Relaxed surfaces of Al3ScN4 (Pmn21)

Miller indices refer to the conventional cell with roughly a = 6.5 Å, b = 5.6 Å, c = 5.1 Å. A slab's termination, or an adsorbate's site, needn't be the most stable one. Unless it was free, the lattice is the bulk crystal's, which may come from another functional.

A (010) slab (12 Al, 16 N and 4 Sc atoms), relaxed in r2SCAN:
32
Lattice="5.0282 0 0 0 6.4425 0 0 0 24.2806" pbc="T T F"
Sc 2.548 0 7.406
N 4.532 0 7.538
N 4.446 3.221 7.715
Al 2.691 3.221 7.96
Al 0.012 1.59 8.399
Al 0.012 4.852 8.399
N 1.928 1.655 8.479
N 1.928 4.787 8.479
N 4.453 1.493 10.232
N 4.453 4.95 10.232
Al 2.575 1.571 10.291
Al 2.575 4.871 10.291
N 1.937 0 11.081
Al 0.049 0 11.157
N 2.146 3.221 11.22
Sc 5.006 3.221 11.187
Sc 2.491 0 13.094
N 4.66 0 13.061
Al 2.563 3.221 13.123
N 4.451 3.221 13.199
Al 0.061 1.65 13.989
N 1.939 1.728 14.048
N 1.939 4.714 14.048
Al 0.061 4.793 13.989
N 4.443 1.566 15.801
N 4.443 4.877 15.801
Al 2.526 1.631 15.882
Al 2.526 4.811 15.882
Al 0.177 0 16.321
N 1.932 0 16.566
N 2.018 3.221 16.742
Sc 0.034 3.221 16.875

A (100) slab (12 Al, 16 N and 4 Sc atoms), relaxed in r2SCAN with the first 16 atoms held:
32
Lattice="5.0282 0 0 0 5.573 0 0 0 26.2818" pbc="T T F"
Sc 2.487 0.91 10.671
N 4.655 0.883 10.671
N 1.942 4.475 10.671
Al 0.051 4.574 10.671
N 4.449 3.653 12.174
Al 0.049 1.883 12.28
Al 2.563 3.69 12.284
N 1.935 1.92 12.389
Al 2.565 0.999 13.892
N 4.456 1.098 13.892
N 2.141 4.69 13.892
Sc 5.002 4.663 13.892
N 1.935 1.92 15.396
Al 0.049 1.883 15.505
Al 2.563 3.69 15.501
N 4.449 3.653 15.611
Sc 5.016 4.624 7.368
N 4.443 0.972 7.522
N 2.019 4.695 7.53
Al 2.66 0.797 7.703
N 1.925 1.933 8.921
Al 0.04 1.865 9.033
Al 2.552 3.699 9.034
N 4.456 3.661 9.124
N 4.646 0.885 17.108
N 1.913 4.469 17.107
Sc 2.485 0.883 17.16
Al 0.028 4.588 17.161
Al 0.142 2.048 18.492
Al 2.641 3.5 18.503
N 4.405 3.667 18.631
N 1.893 1.906 18.81

A (110) slab (18 Al, 24 N and 6 Sc atoms), relaxed in r2SCAN:
48
Lattice="5.0282 0 0 0 8.5185 0 0 0 26.8143" pbc="T T F"
Sc 5.02 1.814 7.326
N 2.013 1.8 7.522
N 4.438 0.016 7.849
Al 2.656 0.185 8.015
N 1.92 4.802 8.597
Al 2.527 3.081 8.811
Al 0.162 4.751 8.817
N 4.44 3.079 8.905
N 1.94 7.772 9.419
Al 0.057 7.86 9.434
Al 2.562 6.031 9.802
N 4.448 6.113 9.769
Al 0.05 2.387 10.595
N 1.939 2.527 10.556
N 4.656 0.534 10.924
Sc 2.484 0.577 10.966
N 2.142 5.513 11.686
Sc 4.998 5.509 11.701
Al 2.559 3.633 11.94
N 4.456 3.527 11.978
Al 0.045 0.006 12.73
N 1.927 8.463 12.845
Al 2.561 6.726 13.134
N 4.452 6.8 13.219
N 1.938 2.928 13.595
Al 0.047 3.002 13.68
N 4.441 1.265 13.969
Al 2.559 1.204 14.085
N 1.942 6.201 14.836
Al 0.045 6.095 14.874
Sc 2.484 4.219 15.113
N 4.657 4.216 15.128
Sc 4.998 0.632 15.848
N 2.142 0.675 15.89
Al 2.564 7.341 16.22
N 4.453 7.202 16.259
N 1.934 3.615 17.045
Al 0.048 3.697 17.012
Al 2.571 1.868 17.38
N 4.454 1.956 17.396
N 1.926 6.65 17.91
Al 2.676 4.977 17.998
Al 0.013 6.648 18.003
N 4.434 4.927 18.217
Al 0.142 1.025 18.799
N 1.924 1.194 18.966
N 4.527 7.929 19.292
Sc 2.506 7.914 19.489

A (120) slab (30 Al, 40 N and 10 Sc atoms), relaxed in r2SCAN:
80
Lattice="5.0282 0 0 0 14.0385 0 0 0 27.1333" pbc="T T F"
N 4.426 1.113 7.548
Al 2.662 1.274 7.733
N 1.905 2.888 7.674
Al 0.138 2.736 7.809
N 4.437 6.816 8.116
Sc 4.99 8.709 8.206
Al 2.653 6.919 8.3
N 2.031 8.638 8.353
Sc 2.507 12.067 8.587
N 4.545 12.114 8.691
Al 0.013 13.941 8.84
N 1.937 0.009 8.863
N 4.453 3.837 9.113
Al 2.562 3.769 9.163
N 1.939 5.55 9.308
Al 0.048 5.612 9.361
Al 2.549 9.299 10.046
N 4.454 9.319 10.118
Al 0.029 11.122 10.204
N 1.94 11.063 10.266
N 4.466 0.627 10.544
Al 2.57 0.713 10.556
N 2.15 2.63 10.777
Sc 4.986 2.624 10.776
N 4.657 6.25 11.175
Sc 2.488 6.274 11.225
Al 0.046 8.126 11.456
N 1.938 8.253 11.477
N 4.457 11.909 11.802
Al 2.574 11.834 11.858
N 1.947 13.621 11.923
Al 0.056 13.658 12.005
Al 2.564 3.353 12.537
N 4.46 3.391 12.628
Al 0.049 5.186 12.725
N 1.937 5.1 12.817
N 4.453 8.727 13.14
Al 2.57 8.856 13.139
N 2.147 10.726 13.398
Sc 5.013 10.706 13.374
N 4.661 0.356 13.735
Sc 2.499 0.376 13.76
Al 0.056 2.226 13.994
N 1.939 2.355 13.994
N 4.451 5.982 14.316
Al 2.563 5.896 14.408
N 1.945 7.691 14.506
Al 0.05 7.729 14.596
Al 2.57 11.462 15.128
N 4.461 11.499 15.21
N 1.943 13.211 15.331
Al 0.06 13.286 15.275
N 4.452 2.829 15.656
Al 2.56 2.956 15.677
Sc 5.003 4.808 15.908
N 2.143 4.832 15.959
Sc 2.472 8.458 16.357
N 4.665 8.452 16.356
Al 0.056 10.369 16.577
N 1.952 10.455 16.589
N 4.454 0.019 16.868
Al 2.543 13.998 16.93
N 1.94 1.763 17.016
Al 0.035 1.783 17.088
Al 2.562 5.47 17.772
N 4.453 5.532 17.825
N 1.939 7.245 18.021
Al 0.048 7.313 17.97
N 4.451 11.073 18.27
Al 2.527 11.179 18.293
N 2.031 13.006 18.442
Sc 5.021 13.054 18.546
N 4.545 2.444 18.78
Al 0.139 4.163 18.833
Sc 2.476 2.373 18.927
N 1.923 4.266 19.017
Al 2.652 8.346 19.324
Al 0.148 9.808 19.401
N 4.42 8.194 19.459
N 1.912 9.969 19.586
